Relaxed structures: P42/mnm TiO2(101) on Pnma BaI2(001)

2 cells of TiO2(101) on 1 of BaI2(001), with [10-1] along [010]; the film is strained by −3.0% and −3.2% in the plane and +2.7% along its normal. The learned potential PET-MAD placed the film on the substrate, for up to three pairs of terminations. DFT then relaxed up to 6 Å on each side of the interface, with the rest of the substrate held and the rest of the film rigid, and the same atoms of each slab alone.

The interface (8 Ba, 16 I, 64 O and 32 Ti atoms), relaxed in r2SCAN+rVV10:
120
Lattice="5.2851 0 0 0 8.8954 0 0 0 56" pbc="T T F"
I 3.955 8.767 7.529
I 1.316 3.152 8.336
Ba 1.312 6.72 8.387
I 3.954 5.596 10.193
Ba 3.952 2.142 10.489
I 1.318 8.65 11.235
I 1.321 4.21 12.928
Ba 3.964 6.655 13.444
I 3.964 1.275 13.977
I 1.321 7.62 15.473
Ba 1.321 2.24 16.006
I 3.964 4.686 16.522
I 3.964 0.238 18.276
Ba 1.321 6.688 18.792
I 1.321 3.173 19.325
I 3.964 5.723 20.821
Ba 3.964 2.208 21.354
I 1.321 8.657 21.87
I 1.353 4.249 23.622
Ba 4.008 6.666 24.207
I 3.98 1.184 24.615
I 1.379 7.619 26.48
Ba 1.331 2.124 26.6
I 4.027 4.418 27.024
O 2.446 1.785 29.02
O 5.149 2.041 29.008
O 2.275 6.064 29.199
O 4.911 6.739 29.196
Ti 3.828 5.397 29.776
Ti 3.848 1.038 29.935
Ti 1.18 7.359 29.875
Ti 1.181 2.861 30.048
O 2.778 3.871 30.614
O 0.147 4.367 30.591
O 2.808 8.382 30.584
O 0.164 8.886 30.63
O 4.003 1.757 31.605
O 3.894 6.091 31.615
O 1.254 6.66 31.616
O 1.356 2.128 31.684
Ti 0.18 5.255 32.337
Ti 2.861 7.522 32.314
Ti 0.215 0.703 32.374
Ti 2.879 3.166 32.38
O 4.369 3.939 33.197
O 1.693 4.404 33.158
O 4.324 8.37 33.167
O 1.706 8.808 33.187
O 0.215 1.684 34.132
O 2.863 2.171 34.115
O 0.217 6.15 34.112
O 2.862 6.607 34.122
Ti 1.726 0.813 34.922
Ti 4.37 3.037 34.925
Ti 1.726 5.261 34.922
Ti 4.37 7.485 34.925
O 0.602 3.915 35.721
O 3.242 4.386 35.719
O 0.602 8.362 35.721
O 3.242 8.833 35.719
O 1.764 1.69 36.683
O 4.405 2.159 36.681
O 1.764 6.138 36.683
O 4.405 6.607 36.681
Ti 3.278 0.813 37.475
Ti 0.636 3.037 37.477
Ti 3.278 5.261 37.475
Ti 0.636 7.485 37.477
O 2.154 3.915 38.273
O 4.793 4.386 38.272
O 2.154 8.362 38.273
O 4.793 8.833 38.272
O 3.316 1.69 39.236
O 0.672 2.159 39.234
O 3.316 6.138 39.236
O 0.672 6.607 39.234
Ti 4.829 0.813 40.028
Ti 2.188 3.037 40.03
Ti 4.829 5.261 40.028
Ti 2.188 7.485 40.03
O 3.705 3.915 40.825
O 1.06 4.386 40.824
O 3.705 8.362 40.825
O 1.06 8.833 40.824
O 4.867 1.69 41.788
O 2.224 2.159 41.786
O 4.867 6.138 41.788
O 2.224 6.607 41.786
Ti 1.096 0.813 42.58
Ti 3.74 3.037 42.582
Ti 1.096 5.261 42.58
Ti 3.74 7.485 42.582
O 5.24 3.91 43.384
O 2.597 4.388 43.389
O 5.24 8.358 43.384
O 2.597 8.835 43.389
O 1.105 1.701 44.332
O 3.747 2.149 44.332
O 1.105 6.149 44.332
O 3.747 6.596 44.332
Ti 2.591 0.907 45.163
Ti 5.233 2.938 45.168
Ti 2.591 5.355 45.163
Ti 5.233 7.386 45.168
O 1.492 3.927 45.871
O 4.134 4.369 45.871
O 1.492 8.374 45.871
O 4.134 8.817 45.871
O 2.659 1.676 46.913
O 0.016 2.174 46.911
O 2.659 6.123 46.913
O 0.016 6.621 46.911
Ti 4.242 0.596 47.573
Ti 1.601 3.25 47.572
Ti 4.242 5.044 47.573
Ti 1.601 7.698 47.572
O 3.065 3.907 48.427
O 0.424 4.391 48.423
O 3.065 8.354 48.427
O 0.424 8.839 48.423

The strained slab of P42/mnm TiO2(101) alone (64 O and 32 Ti atoms), relaxed in r2SCAN+rVV10:
96
Lattice="5.2851 0 0 0 8.8954 0 0 0 33.6" pbc="T T F"
O 2.383 1.698 7.133
O 5.026 2.189 7.134
O 2.38 6.141 7.132
O 5.023 6.643 7.133
Ti 3.865 1.039 7.968
Ti 1.223 2.849 7.968
Ti 3.867 5.491 7.968
Ti 1.225 7.294 7.969
O 2.806 3.916 8.648
O 0.163 4.422 8.643
O 2.805 8.361 8.643
O 0.163 8.867 8.648
O 3.964 1.716 9.678
O 1.321 2.172 9.679
O 3.968 6.167 9.679
O 1.325 6.617 9.68
Ti 0.229 0.745 10.389
Ti 2.872 3.143 10.391
Ti 0.23 5.192 10.39
Ti 2.873 7.591 10.393
O 4.355 3.946 11.224
O 1.711 4.39 11.225
O 4.354 8.394 11.226
O 1.712 8.838 11.223
O 0.227 1.71 12.163
O 2.869 2.18 12.164
O 0.226 6.157 12.162
O 2.869 6.628 12.162
Ti 1.73 0.831 12.97
Ti 4.374 3.055 12.972
Ti 1.73 5.279 12.97
Ti 4.374 7.503 12.972
O 0.606 3.933 13.768
O 3.245 4.404 13.767
O 0.606 8.38 13.768
O 3.245 8.851 13.767
O 1.768 1.709 14.73
O 4.409 2.178 14.728
O 1.768 6.156 14.73
O 4.409 6.625 14.728
Ti 3.281 0.831 15.522
Ti 0.64 3.055 15.525
Ti 3.281 5.279 15.522
Ti 0.64 7.503 15.525
O 2.158 3.933 16.32
O 4.797 4.404 16.319
O 2.158 8.38 16.32
O 4.797 8.851 16.319
O 3.32 1.709 17.283
O 0.676 2.178 17.281
O 3.32 6.156 17.283
O 0.676 6.625 17.281
Ti 4.833 0.831 18.075
Ti 2.192 3.055 18.077
Ti 4.833 5.279 18.075
Ti 2.192 7.503 18.077
O 3.709 3.933 18.873
O 1.063 4.404 18.872
O 3.709 8.38 18.873
O 1.063 8.851 18.872
O 4.871 1.709 19.835
O 2.227 2.178 19.833
O 4.871 6.156 19.835
O 2.227 6.625 19.833
Ti 1.099 0.831 20.627
Ti 3.744 3.055 20.63
Ti 1.099 5.279 20.627
Ti 3.744 7.503 20.63
O 5.243 3.928 21.431
O 2.601 4.406 21.436
O 5.243 8.376 21.431
O 2.601 8.854 21.436
O 1.109 1.719 22.379
O 3.751 2.167 22.379
O 1.109 6.167 22.379
O 3.751 6.615 22.379
Ti 2.595 0.925 23.21
Ti 5.237 2.957 23.215
Ti 2.595 5.373 23.21
Ti 5.237 7.404 23.215
O 1.496 3.945 23.918
O 4.138 4.387 23.918
O 1.496 8.393 23.918
O 4.138 8.835 23.918
O 2.663 1.694 24.961
O 0.02 2.192 24.958
O 2.663 6.141 24.961
O 0.02 6.639 24.958
Ti 4.245 0.614 25.62
Ti 1.605 3.268 25.619
Ti 4.245 5.062 25.62
Ti 1.605 7.716 25.619
O 3.069 3.925 26.474
O 0.428 4.409 26.47
O 3.069 8.373 26.474
O 0.428 8.857 26.47
